Relaxed surfaces of Y3CuO (Cmcm)

Miller indices refer to the conventional cell with roughly a = 3.6 Å, b = 12.1 Å, c = 9.4 Å. A slab's termination, or an adsorbate's site, needn't be the most stable one. Unless it was free, the lattice is the bulk crystal's, which may come from another functional.

A (010) slab (8 Cu, 8 O and 24 Y atoms), relaxed in RPBE with the first 21 atoms held:
40
Lattice="3.6494 0 0 0 19.0118 0 0 0 27.5283" pbc="T T F"
Y 0 11.882 6.574
O 0 9.726 7.439
O 0 14.038 7.439
O 0 5.173 7.702
O 0 18.592 7.702
Y 0 7.31 8.036
Y 0 16.455 8.036
Y 1.825 0.466 8.574
Y 1.825 4.287 8.574
Y 1.825 10.159 8.782
Y 1.825 13.605 8.782
Cu 0 2.376 10.231
Cu 0 11.882 10.231
Cu 1.825 7.129 10.264
Cu 1.825 16.635 10.264
Y 0 5.347 11.728
Y 0 8.911 11.728
Y 0 14.853 11.728
Y 0 18.417 11.728
Y 1.825 2.376 12.514
Y 1.825 11.882 12.514
O 1.825 4.785 13.288
O 1.825 9.498 13.254
O 1.825 14.266 13.254
O 1.825 18.98 13.288
Y 1.825 7.147 14.107
Y 1.825 16.618 14.107
Y 0 0.541 14.908
Y 0 4.212 14.908
Y 0 10.112 14.884
Y 0 13.653 14.884
Cu 1.825 2.376 16.263
Cu 1.825 11.882 16.38
Cu 0 7.291 16.472
Cu 0 16.474 16.472
Y 1.825 9.135 17.691
Y 1.825 14.63 17.691
Y 1.825 5.479 17.816
Y 1.825 18.286 17.816
Y 0 2.376 18.407

A (010) slab (8 Cu, 8 O and 24 Y atoms), relaxed in RPBE with the first 21 atoms held:
40
Lattice="3.6494 0 0 0 19.0118 0 0 0 27.5283" pbc="T T F"
Y 0 2.376 6.58
Y 1.825 5.472 7.233
Y 1.825 18.293 7.233
Y 1.825 9.132 7.324
Y 1.825 14.632 7.324
Cu 0 7.297 8.559
Cu 1.825 11.882 8.647
Cu 0 16.467 8.559
Cu 1.825 2.376 8.731
Y 0 0.594 10.146
Y 0 4.159 10.146
Y 0 10.1 10.146
Y 0 13.664 10.146
Y 1.825 7.129 10.932
Y 1.825 16.635 10.932
O 1.825 0 11.723
O 1.825 4.753 11.723
O 1.825 9.506 11.723
O 1.825 14.259 11.723
Y 1.825 2.376 12.514
Y 1.825 11.882 12.514
Y 0 5.35 13.347
Y 0 8.892 13.259
Y 0 14.873 13.259
Y 0 18.415 13.347
Cu 0 11.882 14.64
Cu 0 2.376 14.831
Cu 1.825 7.203 14.82
Cu 1.825 16.562 14.82
Y 1.825 10.166 16.176
Y 1.825 13.599 16.176
Y 1.825 0.46 16.494
Y 1.825 4.293 16.494
Y 0 7.334 17.028
Y 0 16.431 17.028
O 0 5.188 17.353
O 0 18.576 17.353
O 0 9.748 17.54
O 0 14.016 17.54
Y 0 11.882 18.409

A (010) slab with O added as an adsorbate (16 Cu, 17 O and 48 Y atoms), relaxed in RPBE with the first 42 atoms held:
81
Lattice="7.2987 0 0 0 19.0118 0 0 0 27.5283" pbc="T T F"
Y 0 11.882 6.574
Y 3.649 11.882 6.574
O 0 9.726 7.439
O 3.649 9.726 7.439
O 0 14.038 7.439
O 3.649 14.038 7.439
O 0 5.173 7.702
O 3.649 5.173 7.702
O 0 18.592 7.702
O 3.649 18.592 7.702
Y 0 7.31 8.036
Y 3.649 7.31 8.036
Y 0 16.455 8.036
Y 3.649 16.455 8.036
Y 1.825 0.466 8.574
Y 5.474 0.466 8.574
Y 1.825 4.287 8.574
Y 5.474 4.287 8.574
Y 1.825 10.159 8.782
Y 5.474 10.159 8.782
Y 1.825 13.605 8.782
Y 5.474 13.605 8.782
Cu 0 2.376 10.231
Cu 3.649 2.376 10.231
Cu 0 11.882 10.231
Cu 3.649 11.882 10.231
Cu 1.825 7.129 10.264
Cu 5.474 7.129 10.264
Cu 1.825 16.635 10.264
Cu 5.474 16.635 10.264
Y 0 5.347 11.728
Y 3.649 5.347 11.728
Y 0 8.911 11.728
Y 3.649 8.911 11.728
Y 0 14.853 11.728
Y 3.649 14.853 11.728
Y 0 18.417 11.728
Y 3.649 18.417 11.728
Y 1.825 2.376 12.514
Y 5.474 2.376 12.514
Y 1.825 11.882 12.514
Y 5.474 11.882 12.514
O 1.824 9.499 13.249
O 5.475 9.499 13.249
O 1.83 4.777 13.325
O 5.469 4.777 13.325
O 1.826 14.258 13.261
O 5.473 14.258 13.261
O 1.825 18.98 13.286
O 5.474 18.98 13.286
Y 1.828 7.15 14.109
Y 5.471 7.15 14.108
Y 1.826 16.62 14.106
Y 5.472 16.62 14.106
Y 0 0.524 14.891
Y 3.649 0.539 14.92
Y 0 4.238 14.868
Y 0 10.106 14.877
Y 3.649 10.109 14.878
Y 3.649 13.649 14.894
Y 0 13.652 14.891
Y 3.649 4.201 14.97
Cu 1.697 2.364 16.257
Cu 5.602 2.364 16.257
Cu 1.82 11.858 16.364
Cu 5.479 11.858 16.364
Cu 0 7.296 16.463
Cu 3.65 7.293 16.47
Cu 3.65 16.339 16.482
Cu 0 16.356 16.477
Y 1.825 9.119 17.68
Y 5.474 9.12 17.68
Y 1.821 14.515 17.747
Y 5.478 14.514 17.747
Y 1.829 18.166 17.755
Y 5.47 18.166 17.755
Y 1.741 5.483 17.95
Y 5.558 5.483 17.95
Y 3.649 2.209 18.185
Y 0 2.425 18.523
O 0 4.549 18.868

A (010) slab with O added as an adsorbate (16 Cu, 17 O and 48 Y atoms), relaxed in RPBE with the first 42 atoms held:
81
Lattice="7.2987 0 0 0 19.0118 0 0 0 27.5283" pbc="T T F"
Y 0 2.376 6.58
Y 3.649 2.376 6.58
Y 1.825 5.472 7.233
Y 5.474 5.472 7.233
Y 1.825 18.293 7.233
Y 5.474 18.293 7.233
Y 1.825 9.132 7.324
Y 5.474 9.132 7.324
Y 1.825 14.632 7.324
Y 5.474 14.632 7.324
Cu 0 7.297 8.559
Cu 3.649 7.297 8.559
Cu 1.825 11.882 8.647
Cu 5.474 11.882 8.647
Cu 0 16.467 8.559
Cu 3.649 16.467 8.559
Cu 1.825 2.376 8.731
Cu 5.474 2.376 8.731
Y 0 0.594 10.146
Y 3.649 0.594 10.146
Y 0 4.159 10.146
Y 3.649 4.159 10.146
Y 0 10.1 10.146
Y 3.649 10.1 10.146
Y 0 13.664 10.146
Y 3.649 13.664 10.146
Y 1.825 7.129 10.932
Y 5.474 7.129 10.932
Y 1.825 16.635 10.932
Y 5.474 16.635 10.932
O 1.825 0 11.723
O 5.474 0 11.723
O 1.825 4.753 11.723
O 5.474 4.753 11.723
O 1.825 9.506 11.723
O 5.474 9.506 11.723
O 1.825 14.259 11.723
O 5.474 14.259 11.723
Y 1.825 2.376 12.514
Y 5.474 2.376 12.514
Y 1.825 11.882 12.514
Y 5.474 11.882 12.514
Y 0 5.336 13.322
Y 3.649 5.336 13.322
Y 3.651 8.913 13.251
Y 7.297 8.913 13.251
Y 3.651 14.811 13.329
Y 7.298 14.811 13.329
Y 0.001 18.464 13.291
Y 3.648 18.464 13.291
Cu 1.825 16.653 14.615
Cu 5.474 16.664 14.617
Cu 1.825 7.186 14.706
Cu 5.474 7.176 14.701
Cu 3.651 2.521 14.768
Cu 7.297 2.521 14.768
Cu 3.679 12.037 14.756
Cu 7.269 12.037 14.756
Y 1.825 10.256 16.109
Y 5.474 10.251 16.161
Y 1.825 0.698 16.416
Y 5.474 0.696 16.414
Y 1.825 4.307 16.492
Y 5.474 4.305 16.5
Y 1.825 13.67 16.708
Y 0.001 16.704 16.708
Y 3.649 16.704 16.708
Y 3.66 7.282 16.832
Y 7.288 7.282 16.832
Y 5.474 13.674 16.77
O 0 18.825 17.241
O 3.649 18.825 17.241
O 0.003 5.171 17.347
O 3.646 5.171 17.347
O 0.047 9.452 17.463
O 3.603 9.452 17.463
O 0.013 14.652 17.455
O 3.636 14.652 17.455
Y 0.102 10.902 19.058
Y 3.548 10.902 19.058
O 1.825 10.767 20.15

A (010) slab (16 Cu, 16 O and 48 Y atoms), relaxed in RPBE with the first 42 atoms held:
80
Lattice="7.2987 0 0 0 19.0118 0 0 0 27.5283" pbc="T T F"
Y 0 11.882 6.574
Y 3.649 11.882 6.574
O 0 9.726 7.439
O 3.649 9.726 7.439
O 0 14.038 7.439
O 3.649 14.038 7.439
O 0 5.173 7.702
O 3.649 5.173 7.702
O 0 18.592 7.702
O 3.649 18.592 7.702
Y 0 7.31 8.036
Y 3.649 7.31 8.036
Y 0 16.455 8.036
Y 3.649 16.455 8.036
Y 1.825 0.466 8.574
Y 5.474 0.466 8.574
Y 1.825 4.287 8.574
Y 5.474 4.287 8.574
Y 1.825 10.159 8.782
Y 5.474 10.159 8.782
Y 1.825 13.605 8.782
Y 5.474 13.605 8.782
Cu 0 2.376 10.231
Cu 3.649 2.376 10.231
Cu 0 11.882 10.231
Cu 3.649 11.882 10.231
Cu 1.825 7.129 10.264
Cu 5.474 7.129 10.264
Cu 1.825 16.635 10.264
Cu 5.474 16.635 10.264
Y 0 5.347 11.728
Y 3.649 5.347 11.728
Y 0 8.911 11.728
Y 3.649 8.911 11.728
Y 0 14.853 11.728
Y 3.649 14.853 11.728
Y 0 18.417 11.728
Y 3.649 18.417 11.728
Y 1.825 2.376 12.514
Y 5.474 2.376 12.514
Y 1.825 11.882 12.514
Y 5.474 11.882 12.514
O 1.823 9.495 13.248
O 5.475 9.495 13.248
O 1.828 4.779 13.296
O 5.47 4.779 13.296
O 1.824 14.254 13.268
O 5.475 14.254 13.268
O 1.827 18.98 13.286
O 5.472 18.98 13.286
Y 1.825 7.153 14.107
Y 5.473 7.153 14.107
Y 1.826 16.63 14.11
Y 5.473 16.63 14.11
Y 0 0.544 14.915
Y 3.649 0.558 14.934
Y 0 4.225 14.887
Y 3.649 4.21 14.908
Y 0 10.106 14.882
Y 3.649 10.104 14.88
Y 0 13.644 14.895
Y 3.649 13.645 14.895
Cu 1.765 2.398 16.284
Cu 5.533 2.398 16.284
Cu 1.827 11.826 16.382
Cu 5.471 11.826 16.382
Cu 3.65 7.147 16.474
Cu 0 7.152 16.468
Cu 0 16.328 16.476
Cu 3.65 16.329 16.481
Y 1.824 9.006 17.643
Y 5.475 9.007 17.644
Y 1.824 14.501 17.752
Y 5.474 14.501 17.752
Y 1.821 18.152 17.765
Y 5.477 18.152 17.765
Y 1.818 5.34 17.855
Y 5.481 5.34 17.855
Y 3.649 2.238 18.359
Y 0 2.23 18.487

A (010) slab with O2H added as an adsorbate (16 Cu, 1 H, 18 O and 48 Y atoms), relaxed in RPBE with the first 42 atoms held:
83
Lattice="7.2987 0 0 0 19.0118 0 0 0 27.5283" pbc="T T F"
Y 0 2.376 6.58
Y 3.649 2.376 6.58
Y 1.825 5.472 7.233
Y 5.474 5.472 7.233
Y 1.825 18.293 7.233
Y 5.474 18.293 7.233
Y 1.825 9.132 7.324
Y 5.474 9.132 7.324
Y 1.825 14.632 7.324
Y 5.474 14.632 7.324
Cu 0 7.297 8.559
Cu 3.649 7.297 8.559
Cu 1.825 11.882 8.647
Cu 5.474 11.882 8.647
Cu 0 16.467 8.559
Cu 3.649 16.467 8.559
Cu 1.825 2.376 8.731
Cu 5.474 2.376 8.731
Y 0 0.594 10.146
Y 3.649 0.594 10.146
Y 0 4.159 10.146
Y 3.649 4.159 10.146
Y 0 10.1 10.146
Y 3.649 10.1 10.146
Y 0 13.664 10.146
Y 3.649 13.664 10.146
Y 1.825 7.129 10.932
Y 5.474 7.129 10.932
Y 1.825 16.635 10.932
Y 5.474 16.635 10.932
O 1.825 0 11.723
O 5.474 0 11.723
O 1.825 4.753 11.723
O 5.474 4.753 11.723
O 1.825 9.506 11.723
O 5.474 9.506 11.723
O 1.825 14.259 11.723
O 5.474 14.259 11.723
Y 1.825 2.376 12.514
Y 5.474 2.376 12.514
Y 1.825 11.882 12.514
Y 5.474 11.882 12.514
Y 0.004 8.891 13.237
Y 3.645 8.891 13.237
Y -0.001 5.357 13.328
Y 3.65 5.357 13.328
Y 0.001 14.86 13.341
Y 3.648 14.86 13.341
Y 3.664 18.402 13.331
Y 7.284 18.402 13.331
Cu 0.022 12.142 14.698
Cu 3.627 12.142 14.698
Cu 1.824 16.7 14.69
Cu 3.657 2.692 14.773
Cu 7.291 2.692 14.774
Cu 1.824 7.212 14.767
Cu 5.474 7.217 14.764
Cu 5.474 16.593 14.836
Y 1.825 10.33 16.047
Y 5.474 10.302 16.008
Y 1.824 0.849 16.314
Y 5.474 0.857 16.335
Y 1.824 4.486 16.546
Y 5.474 4.489 16.548
Y 5.474 13.722 16.559
Y 1.825 13.916 16.813
Y 0 7.463 16.935
Y 3.649 7.463 16.934
O 0.011 0.035 17.231
O 3.638 0.035 17.231
Y 3.662 16.896 17.232
Y 7.285 16.895 17.234
O 0.001 5.337 17.422
O 3.648 5.337 17.422
O 0.001 9.704 17.409
O 3.648 9.703 17.409
O 1.824 16.012 17.78
O 3.743 13.638 17.931
O 7.206 13.638 17.93
O 5.472 16.378 18.482
Y 3.682 11.592 18.581
Y 7.267 11.592 18.58
H 5.47 15.698 19.174

A (010) slab with O2H added as an adsorbate (16 Cu, 1 H, 18 O and 48 Y atoms), relaxed in RPBE with the first 42 atoms held:
83
Lattice="7.2987 0 0 0 19.0118 0 0 0 27.5283" pbc="T T F"
Y 0 2.376 6.58
Y 3.649 2.376 6.58
Y 1.825 5.472 7.233
Y 5.474 5.472 7.233
Y 1.825 18.293 7.233
Y 5.474 18.293 7.233
Y 1.825 9.132 7.324
Y 5.474 9.132 7.324
Y 1.825 14.632 7.324
Y 5.474 14.632 7.324
Cu 0 7.297 8.559
Cu 3.649 7.297 8.559
Cu 1.825 11.882 8.647
Cu 5.474 11.882 8.647
Cu 0 16.467 8.559
Cu 3.649 16.467 8.559
Cu 1.825 2.376 8.731
Cu 5.474 2.376 8.731
Y 0 0.594 10.146
Y 3.649 0.594 10.146
Y 0 4.159 10.146
Y 3.649 4.159 10.146
Y 0 10.1 10.146
Y 3.649 10.1 10.146
Y 0 13.664 10.146
Y 3.649 13.664 10.146
Y 1.825 7.129 10.932
Y 5.474 7.129 10.932
Y 1.825 16.635 10.932
Y 5.474 16.635 10.932
O 1.825 0 11.723
O 5.474 0 11.723
O 1.825 4.753 11.723
O 5.474 4.753 11.723
O 1.825 9.506 11.723
O 5.474 9.506 11.723
O 1.825 14.259 11.723
O 5.474 14.259 11.723
Y 1.825 2.376 12.514
Y 5.474 2.376 12.514
Y 1.825 11.882 12.514
Y 5.474 11.882 12.514
Y 0 8.894 13.244
Y 0.001 5.351 13.336
Y 3.65 5.363 13.341
Y 3.649 8.878 13.26
Y 0 14.849 13.301
Y 3.649 14.83 13.315
Y 0 18.421 13.321
Y 3.649 18.459 13.307
Cu 0 12.044 14.68
Cu 3.648 12.016 14.695
Cu 1.901 16.627 14.728
Cu 5.397 16.627 14.728
Cu 0 2.568 14.775
Cu 3.649 2.572 14.792
Cu 1.793 7.207 14.83
Cu 5.505 7.205 14.827
Y 1.815 10.227 16.09
Y 5.483 10.228 16.09
Y 1.825 0.716 16.389
Y 5.473 0.716 16.389
Y 1.832 4.387 16.517
Y 5.465 4.388 16.517
Y 1.79 13.685 16.496
Y 5.506 13.686 16.493
Y -0.001 16.718 16.767
Y 3.649 16.725 16.897
Y 3.65 7.401 17.015
Y 0 7.324 17.181
O 0 18.871 17.23
O 7.297 14.608 17.348
O 3.649 18.806 17.251
O 7.298 5.157 17.439
O 3.648 5.263 17.401
O 7.297 9.581 17.364
O 3.645 9.68 17.46
O 3.649 13.825 17.772
Y 3.65 11.694 18.5
Y 7.298 10.927 19.007
O 0.064 7.784 19.603
O 0.125 9.169 20.242
H 0.091 7.223 20.397

A (010) slab (16 Cu, 16 O and 48 Y atoms), relaxed in RPBE with the first 42 atoms held:
80
Lattice="7.2987 0 0 0 19.0118 0 0 0 27.5283" pbc="T T F"
Y 0 2.376 6.58
Y 3.649 2.376 6.58
Y 1.825 5.472 7.233
Y 5.474 5.472 7.233
Y 1.825 18.293 7.233
Y 5.474 18.293 7.233
Y 1.825 9.132 7.324
Y 5.474 9.132 7.324
Y 1.825 14.632 7.324
Y 5.474 14.632 7.324
Cu 0 7.297 8.559
Cu 3.649 7.297 8.559
Cu 1.825 11.882 8.647
Cu 5.474 11.882 8.647
Cu 0 16.467 8.559
Cu 3.649 16.467 8.559
Cu 1.825 2.376 8.731
Cu 5.474 2.376 8.731
Y 0 0.594 10.146
Y 3.649 0.594 10.146
Y 0 4.159 10.146
Y 3.649 4.159 10.146
Y 0 10.1 10.146
Y 3.649 10.1 10.146
Y 0 13.664 10.146
Y 3.649 13.664 10.146
Y 1.825 7.129 10.932
Y 5.474 7.129 10.932
Y 1.825 16.635 10.932
Y 5.474 16.635 10.932
O 1.825 0 11.723
O 5.474 0 11.723
O 1.825 4.753 11.723
O 5.474 4.753 11.723
O 1.825 9.506 11.723
O 5.474 9.506 11.723
O 1.825 14.259 11.723
O 5.474 14.259 11.723
Y 1.825 2.376 12.514
Y 5.474 2.376 12.514
Y 1.825 11.882 12.514
Y 5.474 11.882 12.514
Y 3.649 5.348 13.346
Y 0 5.351 13.348
Y 0 8.889 13.263
Y 3.649 8.892 13.26
Y 0 14.876 13.26
Y 3.649 14.875 13.259
Y 0 18.415 13.348
Y 3.649 18.417 13.347
Cu 0 11.89 14.645
Cu 3.649 11.891 14.646
Cu -0.001 2.385 14.834
Cu 3.649 2.386 14.835
Cu 1.832 7.206 14.828
Cu 5.467 7.206 14.828
Cu 1.828 16.563 14.827
Cu 5.471 16.563 14.827
Y 1.825 10.172 16.177
Y 5.474 10.172 16.177
Y 1.825 13.609 16.178
Y 5.474 13.609 16.178
Y 1.825 0.466 16.496
Y 5.473 0.466 16.496
Y 1.826 4.305 16.5
Y 5.472 4.304 16.5
Y 0 7.341 17.038
Y 0 16.439 17.042
Y 3.65 7.345 17.054
Y 3.649 16.438 17.05
O 0 5.197 17.359
O 3.65 5.198 17.366
O 0 18.584 17.356
O 3.649 18.584 17.359
O 0 9.759 17.542
O 3.649 9.756 17.547
O 0 14.023 17.545
O 3.649 14.024 17.547
Y 0 11.89 18.409
Y 3.649 11.891 18.411

A (132) slab (10 Cu, 10 O and 30 Y atoms, net moment 2.9 μB), relaxed in r2SCAN:
50
Lattice="8.0877 0 0 -3.2964 10.8255 0 0 0 26.0136" pbc="T T F"
Y 0.636 1.947 7.784
Y 4.343 8.949 7.845
Cu 3.417 2.005 7.985
O 0.064 4.14 8.37
Y 2.385 4.838 8.442
Y 5.736 3.501 8.485
O 2.441 9.506 8.717
Y 0.131 9.903 8.783
Y -0.585 6.37 9.014
Cu 4.679 6.461 9.061
Y 6.309 0.531 9.934
Cu 1.101 0.357 10.017
Y 2.326 7.785 10.226
O 0.03 8.217 10.528
Y 3.318 2.117 10.671
O 5.687 2.801 10.696
Y -0.019 3.444 10.757
Y -2.322 8.553 11.138
Cu 2.252 5.131 11.258
Y 5.128 5.08 11.454
Y 0.583 9.984 12.283
Y -0.06 6.477 12.441
Cu 3.468 9.855 12.404
Y 0.944 0.765 12.953
O 3.296 1.435 13.007
O 5.692 6.847 13.007
Y 5.649 2.104 13.061
Cu -0.172 3.84 13.609
Y 3.356 7.217 13.573
Y 2.713 3.711 13.73
Y -1.832 8.615 14.56
Cu 1.045 8.564 14.755
Y 5.618 5.142 14.876
O 0.906 0.068 15.318
Y 3.275 0.752 15.342
Y 3.315 10.25 15.257
O 3.266 5.478 15.485
Y 0.97 5.909 15.787
Cu 5.491 2.513 15.997
Y 0.284 2.338 16.08
Cu -1.383 7.233 16.953
Y 3.881 7.324 16.999
Y 3.165 3.791 17.231
O 0.856 4.189 17.297
Y -2.44 10.194 17.528
Y 0.911 8.856 17.572
O 3.232 9.555 17.644
Cu 3.175 0.864 18.028
Y 5.957 0.923 18.229
Y -1.046 4.746 18.168

A (130) slab (8 Cu, 8 O and 24 Y atoms, net moment 3.1 μB), relaxed in r2SCAN:
40
Lattice="8.0877 0 0 0 9.4065 0 0 0 24.6924" pbc="T T F"
Cu 2.274 7.055 7.875
Y 5.131 7.055 7.875
Y 7.994 5.284 8.107
Y 7.994 8.825 8.107
O 5.707 4.756 8.395
O 5.707 9.354 8.395
Y 3.34 0.555 8.693
Y 3.34 4.148 8.693
Y 6.228 2.352 8.802
Cu 0.993 2.352 8.99
Cu 7.954 7.055 10.264
Y 2.735 7.055 10.509
Y 5.671 5.31 10.744
Y 5.671 8.799 10.744
O 3.319 0.027 10.986
O 3.319 4.676 10.986
Y 0.948 0.59 11.292
Y 0.948 4.114 11.292
Y 3.919 2.352 11.549
Cu 6.794 2.352 11.598
Y 0.278 7.055 13.144
Cu 5.491 7.055 13.094
Y 3.249 5.293 13.401
Y 3.249 8.817 13.401
O 0.878 4.73 13.707
O 0.878 9.379 13.707
Y 6.614 0.607 13.949
Y 6.614 4.096 13.949
Y 1.463 2.352 14.184
Cu 4.331 2.352 14.428
Cu 3.204 7.055 15.702
Y 6.057 7.055 15.891
Y 0.858 5.259 15.999
Y 0.858 8.851 15.999
O 6.578 0.052 16.298
O 6.578 4.651 16.298
Y 4.291 0.581 16.586
Y 4.291 4.122 16.586
Cu 1.923 2.352 16.818
Y 7.154 2.352 16.818

A (010) slab (8 Cu, 8 O and 24 Y atoms, net moment 5.7 μB), relaxed in r2SCAN with the first 12 atoms held:
40
Lattice="3.594 0 0 0 18.8129 0 0 0 27.3578" pbc="T T F"
Y 0 5.304 12.926
Y 0 8.805 12.926
Y 0 14.711 12.926
Y 0 18.212 12.926
Y 1.797 2.352 13.679
Y 1.797 11.758 13.679
O 1.797 0 14.478
O 1.797 4.703 14.478
O 1.797 9.406 14.478
O 1.797 14.11 14.478
Y 1.797 7.055 15.278
Y 1.797 16.461 15.278
Y 0 11.758 7.837
O 0 9.65 8.727
O 0 13.866 8.727
O 0 5.113 8.956
O 0 18.403 8.956
Y 0 7.243 9.267
Y 0 16.274 9.267
Y 1.797 0.469 9.818
Y 1.797 4.234 9.818
Y 1.797 10.05 10.056
Y 1.797 13.466 10.056
Cu 1.797 7.116 11.445
Cu 1.797 16.4 11.445
Cu 0 2.352 11.48
Cu 0 11.758 11.58
Y 0 9.984 16.033
Y 0 13.532 16.033
Y 0 0.507 16.077
Y 0 4.196 16.077
Cu 1.797 2.352 17.309
Cu 1.797 11.758 17.457
Cu 0 7.432 17.645
Cu 0 16.084 17.645
Y 1.797 5.581 18.839
Y 1.797 17.935 18.839
Y 1.797 9.217 18.935
Y 1.797 14.299 18.935
Y 0 2.352 19.388

A (001) slab (8 Cu, 8 O and 24 Y atoms, net moment 1.5 μB), relaxed in r2SCAN:
40
Lattice="3.594 0 0 0 12.0578 0 0 0 34.1129" pbc="T T F"
O 0 0.715 7.984
Y 1.797 1.879 8.235
Y 0 8.009 8.493
Y 0 11.482 9.773
Y 1.797 5.335 10.024
Cu 1.797 9.137 10.212
Cu 0 3.191 10.268
Y 1.797 1.613 11.778
Y 0 7.564 11.887
O 0 0.053 12.277
O 1.797 6.047 12.42
Y 1.797 10.567 12.781
Y 0 4.487 13.035
Y 0 0.768 14.649
Cu 0 9.11 14.6
Cu 1.797 3.044 14.784
Y 1.797 6.85 14.784
Y 1.797 10.475 16.366
Y 0 4.514 16.534
O 0 12.024 16.995
O 1.797 6.062 17.118
Y 1.797 1.515 17.579
Y 0 7.612 17.746
Cu 0 2.985 19.329
Y 0 11.237 19.329
Y 1.797 5.261 19.463
Cu 1.797 8.977 19.513
Y 1.797 1.542 21.078
Y 0 7.52 21.332
O 0 12.039 21.693
O 1.797 5.976 21.836
Y 1.797 10.523 22.226
Y 0 4.416 22.335
Cu 1.797 2.838 23.845
Cu 0 8.95 23.901
Y 0 0.694 24.088
Y 1.797 6.605 24.34
Y 1.797 10.078 25.62
Y 0 4.15 25.878
O 1.797 5.314 26.129

A (041) slab (8 Cu, 8 O and 24 Y atoms, net moment 1.3 μB), relaxed in r2SCAN with the first 16 atoms held:
40
Lattice="3.594 0 0 1.797 19.7554 0 0 0 26.5562" pbc="T T F"
Cu 3.594 18.439 11.249
Y 3.594 11.844 11.815
Y 1.797 3.835 11.912
O 1.797 6.319 11.956
Y 1.797 8.802 12
Y 3.594 0.794 12.096
Cu 1.797 13.953 12.663
Y 1.797 17.215 13.165
O 1.797 1.84 13.391
Y 3.594 6.22 13.618
Cu 3.594 9.482 14.12
Y 3.594 2.886 14.686
Y 3.594 14.633 14.783
O 3.594 17.116 14.827
Y 3.594 19.6 14.87
Y 1.797 11.591 14.967
Y 1.797 4.425 8.098
O 1.797 19.465 8.172
Cu 1.797 7.478 8.5
Y 1.797 0.816 8.699
Y 1.797 12.893 9.116
Y 3.594 9.807 9.169
Y 1.797 17.574 9.201
O 1.797 15.166 9.361
Cu 3.594 3.09 9.766
Y 3.594 6.429 10.338
O 1.797 10.795 10.509
Y 3.594 15.138 10.782
Cu 1.797 5.046 15.655
Y 1.797 8.311 15.954
O 3.594 12.633 16.299
Y 1.797 17.007 16.455
Cu 3.594 0.588 17.07
O 3.594 8.217 17.429
Y 1.797 13.612 17.602
Y 3.594 5.988 17.707
Y 3.594 10.538 17.667
Y 1.797 2.724 17.838
Cu 3.594 15.955 18.273
Y 3.594 18.973 18.737

A (011) slab (6 Cu, 6 O and 18 Y atoms, net moment 2.4 μB), relaxed in r2SCAN with the first 12 atoms held:
30
Lattice="3.594 0 0 0 15.2929 0 0 0 26.3586" pbc="T T F"
Y 0 4.537 11.292
Y 1.797 7.468 11.358
Y 0 10.513 12.209
Y 1.797 13.444 12.275
Y 1.797 2.128 13.157
O 0 3.721 13.638
Cu 0 7.535 13.631
O 1.797 11.368 13.638
Cu 0 15.2 13.645
Y 1.797 5.315 14.119
Y 1.797 9.291 15
Y 0 12.222 15.067
Y 0 2.913 7.853
Y 1.797 5.843 8.545
Y 0 8.784 8.624
Y 0 12.54 9.475
O 0 6.721 9.925
Cu 1.797 2.751 9.951
Cu 1.797 10.398 10.016
O 1.797 14.15 9.964
Y 0 0.422 10.303
Y 1.797 15.237 15.857
Y 0 2.759 16.111
Cu 1.797 4.847 16.878
Y 0 7.09 16.954
O 0 0.623 17.14
Cu 1.797 12.54 17.295
O 1.797 8.635 17.393
Y 0 10.305 17.79
Y 0 14.319 18.631

A (114) slab (12 Cu, 12 O and 36 Y atoms, net moment 5.7 μB), relaxed in r2SCAN:
60
Lattice="6.291 0 0 -2.1846 16.6819 0 0 0 26.4599" pbc="T T F"
Y 2.099 15.734 7.803
Cu 3.627 2.097 8.104
Y 2.861 6.736 8.182
Y 1.091 9.966 8.326
Y 0.909 1.151 8.55
Y 5.609 4.183 8.525
O 1.097 5.501 8.732
O 2.867 13.865 8.694
Cu 4.735 9.041 8.945
Y 3.876 11.843 8.931
Y 0.922 13.156 9.69
Cu 0.303 15.978 9.887
Y 2.207 4.032 10.134
O 0.179 2.728 10.173
Y 0.26 7.058 10.202
O 2.003 11.09 10.226
Y 4.433 1.237 10.516
Y 3.888 14.987 10.459
Cu 3.947 6.174 10.725
Y 2.945 8.914 10.998
Y -0.058 10.261 11.468
Cu -0.908 13.007 11.839
Y 1.044 1.193 12.015
Y 5.582 4.16 12.154
O 0.99 8.156 12.263
O 3.146 16.479 12.279
Y 2.73 12.123 12.417
Y 1.102 15.119 12.502
Cu 2.915 3.292 12.82
Y 2.014 6.054 12.992
Y 5.304 7.399 13.468
Cu 4.403 10.16 13.64
Y 4.587 1.329 14.043
Y 4.031 15.016 13.958
O 0.036 5.297 14.197
O 1.987 13.655 14.181
Y 1.736 9.293 14.306
Y -0.017 12.259 14.445
Cu 1.935 0.446 14.62
Y 1.085 3.192 14.992
Y 4.373 4.538 15.462
Cu 3.37 7.278 15.734
Y 2.884 12.215 15.944
Y 1.245 15.148 16.001
O 5.315 2.363 16.234
Y 0.767 6.395 16.258
Y -1.18 9.42 16.326
O 0.848 10.725 16.287
Cu -1.461 14.157 16.572
Y 0.105 0.297 16.77
Y 3.442 1.61 17.529
Cu 2.583 4.412 17.515
O -0.071 7.951 17.727
O 2.266 16.269 17.766
Y 1.709 9.269 17.935
Y 0.118 12.302 17.91
Y -0.064 3.487 18.134
Y 4.456 6.717 18.278
Cu 3.69 11.356 18.356
Y 3.034 14.4 18.657

A (023) slab (8 Cu, 8 O and 24 Y atoms, net moment 6.8 μB), relaxed in r2SCAN with the first 18 atoms held:
40
Lattice="3.594 0 0 1.797 20.3865 0 0 0 25.737" pbc="T T F"
Y 1.797 15.67 10.806
Y 1.797 19.74 10.95
Y 1.797 9.627 10.991
O 1.797 1.009 11.133
Y 3.594 2.663 11.316
Y 3.594 12.776 11.274
Y 3.594 6.733 11.459
Cu 3.594 17.646 11.833
O 1.797 13.876 12.523
Cu 3.594 10.106 13.214
Y 1.797 0.633 13.588
Y 1.797 4.703 13.731
Y 3.594 14.976 13.773
O 3.594 6.357 13.914
Y 1.797 8.012 14.097
Y 1.797 18.125 14.056
Y 1.797 12.082 14.241
Cu 3.594 2.608 14.615
Y 3.594 10.428 8.043
Cu 1.797 19.676 8.115
Y 3.594 14.264 8.205
Y 3.594 4.393 8.255
O 1.797 15.946 8.332
Y 3.594 17.522 8.526
Y 1.797 7.52 8.551
Y 1.797 1.392 8.694
Cu 1.797 12.265 9.133
O 3.594 8.62 9.675
Cu 1.797 4.729 10.378
O 3.594 19.165 15.376
Cu 1.797 15.493 15.913
Y 3.594 5.901 16.368
Y 3.594 10.234 16.533
Y 1.797 20.216 16.5
O 1.797 11.813 16.712
Y 3.594 13.498 16.84
Cu 1.797 8.054 16.898
Y 1.797 3.107 17.015
Y 3.594 17.326 17.002
O 3.594 4.145 17.635
